Relaxed structures: Fm-3m Ag(111) on P63/mmc WSe2(0001)

4 cells of Ag(111) on 3 of WSe2(0001), with [1-10] along [1-100]; the film is strained by −1.0% and −1.0% in the plane and +0.9% along its normal. The learned potential PET-MAD placed the film on the substrate, for up to three pairs of terminations. DFT then relaxed up to 6 Å on each side of the interface, with the rest of the substrate held and the rest of the film rigid, and the same atoms of each slab alone.

The interface (Ag20Se24W12), relaxed in r2SCAN+rVV10:
56
Lattice="0 5.7146 0 -4.949 -2.8573 0 0 0 50.4" pbc="T T F"
Se -4.942 0.946 7.526
Se -1.643 0.946 7.526
Se -3.293 3.803 7.526
W -4.945 -0.959 9.189
W -3.296 1.898 9.189
W -1.646 4.755 9.189
Se -4.945 0.945 10.85
Se -1.646 0.945 10.85
Se -3.295 3.802 10.85
Se -1.65 -0.952 14.166
Se -3.299 1.905 14.166
Se 0 1.905 14.166
W -3.299 -1.905 15.832
W -1.65 0.952 15.832
W 0 3.81 15.832
Se -1.65 -0.952 17.498
Se -3.299 1.905 17.498
Se 0 1.905 17.498
Se -3.299 -1.905 20.707
Se -1.65 0.952 20.707
Se 0 3.81 20.707
W -1.65 -0.952 22.374
W -3.299 1.905 22.374
W 0 1.905 22.374
Se -3.299 -1.905 24.04
Se -1.65 0.952 24.04
Se 0 3.81 24.04
Se -1.689 -0.914 27.287
Se -3.336 1.938 27.287
Se -0.043 1.938 27.287
W -3.338 -1.87 28.951
W -1.689 0.988 28.96
W -0.039 3.845 28.951
Se -1.689 -0.929 30.627
Se -3.348 1.946 30.627
Se -0.029 1.946 30.627
Ag -4.239 -0.423 33.435
Ag -4.208 2.438 33.435
Ag -1.745 3.894 33.435
Ag -1.752 1.019 33.472
Ag -3.4 -1.842 35.794
Ag -0.92 -0.412 35.804
Ag -3.406 1.009 35.805
Ag -0.93 2.45 35.805
Ag -2.591 -0.437 38.157
Ag -0.116 0.991 38.157
Ag -2.591 2.42 38.157
Ag -0.116 3.849 38.157
Ag -4.24 -0.442 40.528
Ag -1.765 0.987 40.528
Ag -4.24 2.416 40.528
Ag -1.765 3.845 40.528
Ag -3.415 -1.867 42.91
Ag -0.941 -0.438 42.91
Ag -3.415 0.99 42.91
Ag -0.941 2.419 42.91

The strained slab of Fm-3m Ag(111) alone (Ag20), relaxed in r2SCAN+rVV10:
20
Lattice="0 5.7146 0 -4.949 -2.8573 0 0 0 23.04" pbc="T T F"
Ag -4.223 -0.41 6.766
Ag -1.747 1.017 6.765
Ag -4.224 2.446 6.767
Ag -1.751 3.875 6.767
Ag -3.405 -1.839 9.154
Ag -0.93 -0.411 9.154
Ag -3.407 1.016 9.156
Ag -0.933 2.446 9.154
Ag -2.584 -0.411 11.522
Ag -0.11 1.018 11.522
Ag -2.584 2.446 11.522
Ag -0.11 3.875 11.522
Ag -4.233 -0.416 13.893
Ag -1.759 1.013 13.893
Ag -4.233 2.442 13.893
Ag -1.759 3.87 13.893
Ag -3.409 -1.841 16.275
Ag -0.934 -0.412 16.275
Ag -3.409 1.016 16.275
Ag -0.934 2.445 16.275
